Relaxed crystal structures

FeTh2S5 (C2/c), relaxed in r2SCAN:
{"group": "C2/c", "cell": {"a": 15.027, "b": 6.445, "c": 7.195, "beta": 97.09}, "sites": [["Fe", "4c", 0.25, 0.25, 0], ["Th", "8f", 0.1066, 0.2219, 0.5777], ["S", "4e", 0, 0.0738, 0.25], ["S", "8f", 0.0914, 0.3729, 0.9332], ["S", "8f", 0.2211, 0.0733, 0.3106]]}

Rb2FeF5 (P4/mmm), relaxed in r2SCAN:
{"group": "P4/mmm", "cell": {"a": 6.199, "c": 3.969}, "sites": [["Fe", "1a", 0, 0, 0], ["Rb", "2e", 0, 0.5, 0.5], ["F", "1b", 0, 0, 0.5], ["F", "4j", 0.2182, 0.2182, 0]]}

FeH2F5 (C2/c), relaxed in r2SCAN:
{"group": "C2/c", "cell": {"a": 13.365, "b": 5.165, "c": 5.379, "beta": 88.88}, "sites": [["Fe", "4c", 0.25, 0.25, 0], ["H", "8f", 0.0533, 0.2493, 0.125], ["F", "4e", 0, 0.3615, 0.25], ["F", "8f", 0.1102, 0.1481, 0.9964], ["F", "8f", 0.2222, 0.4571, 0.2894]]}

FeGe2S5 (C2221), relaxed in r2SCAN:
{"group": "C222_1", "cell": {"a": 24.403, "b": 5.349, "c": 5.484}, "sites": [["Fe", "4a", 0.2511, 0, 0], ["Ge", "4a", 0.8543, 0, 0], ["Ge", "4a", 0.4517, 0, 0], ["S", "8c", 0.303, 0.2611, 0.2464], ["S", "8c", 0.4039, 0.7461, 0.243], ["S", "4b", 0, 0.7436, 0.25]]}

FeW2N5 (C2221), relaxed in r2SCAN:
{"group": "C222_1", "cell": {"a": 21.557, "b": 4.785, "c": 4.837}, "sites": [["Fe", "4a", 0.2514, 0, 0], ["W", "4a", 0.8462, 0, 0], ["W", "4a", 0.4485, 0, 0], ["N", "8c", 0.2925, 0.2923, 0.2216], ["N", "8c", 0.3973, 0.75, 0.1841], ["N", "4b", 0, 0.6774, 0.25]]}

FeSn2S5 (C2221), relaxed in r2SCAN:
{"group": "C222_1", "cell": {"a": 27.032, "b": 5.398, "c": 5.495}, "sites": [["Fe", "4a", 0.2503, 0, 0], ["Sn", "4a", 0.85, 0, 0], ["Sn", "4a", 0.4502, 0, 0], ["S", "8c", 0.298, 0.2434, 0.2591], ["S", "8c", 0.4007, 0.7479, 0.2683], ["S", "4b", 0, 0.7696, 0.25]]}

FeSi2S5 (C2221), relaxed in r2SCAN:
{"group": "C222_1", "cell": {"a": 23.245, "b": 5.34, "c": 5.504}, "sites": [["Fe", "4a", 0.2522, 0, 0], ["Si", "4a", 0.8562, 0, 0], ["Si", "4a", 0.4524, 0, 0], ["S", "8c", 0.3061, 0.2732, 0.24], ["S", "8c", 0.4055, 0.7455, 0.2261], ["S", "4b", 0, 0.7263, 0.25]]}

Tl2FeS5 (C2), relaxed in r2SCAN:
{"group": "C2", "cell": {"a": 30.471, "b": 5.308, "c": 5.378, "beta": 90.74}, "sites": [["Fe", "4c", 0.2499, 0.25, 0.7518], ["Tl", "4c", 0.144, 0.4886, 0.4937], ["Tl", "4c", 0.1445, -0.0027, 0.9879], ["S", "4c", 0.2109, 0.0009, 0.494], ["S", "4c", 0.2071, 0.4969, 1.0019], ["S", "4c", 0.0918, 0.9906, 0.4517], ["S", "4c", 0.0146, 0.4097, 0.3112], ["S", "4c", 0.0329, 0.0539, 1.2627]]}

TlFeS2 (I-4m2), relaxed in r2SCAN:
{"group": "I-4m2", "cell": {"a": 3.692, "c": 13.324}, "sites": [["Tl", "2a", 0, 0, 0], ["Fe", "2c", 0, 0.5, 0.25], ["S", "4e", 0, 0, 0.3468]]}

FeGe2Se5 (C2221), relaxed in r2SCAN:
{"group": "C222_1", "cell": {"a": 25.864, "b": 5.602, "c": 5.736}, "sites": [["Fe", "4a", 0.251, 0, 0], ["Ge", "4a", 0.8538, 0, 0], ["Ge", "4a", 0.4515, 0, 0], ["Se", "8c", 0.3034, 0.2525, 0.2535], ["Se", "8c", 0.4039, 0.7449, 0.2517], ["Se", "4b", 0, 0.7527, 0.25]]}

FeGe2S5 (Ccc2), relaxed in r2SCAN:
{"group": "Ccc2", "cell": {"a": 10.63, "b": 16.863, "c": 6.031}, "sites": [["Fe", "4a", 0, 0, 0.095], ["Ge", "8d", 0.0928, 0.194, 0.8671], ["S", "8d", 0.0873, 0.2364, 0.2148], ["S", "8d", 0.1315, 0.0639, 0.845], ["S", "4c", 0.25, 0.25, 0.6784]]}

FeGe2S5 (C2221), relaxed in r2SCAN:
{"group": "C222_1", "cell": {"a": 24.857, "b": 5.581, "c": 5.103}, "sites": [["Fe", "4a", 0.2491, 0, 0], ["Ge", "4a", 0.6453, 0, 0], ["Ge", "4a", 0.452, 0, 0], ["S", "8c", 0.303, 0.2435, 0.2569], ["S", "8c", 0.402, 0.2477, 0.758], ["S", "4b", 0, 0.7505, 0.25]]}
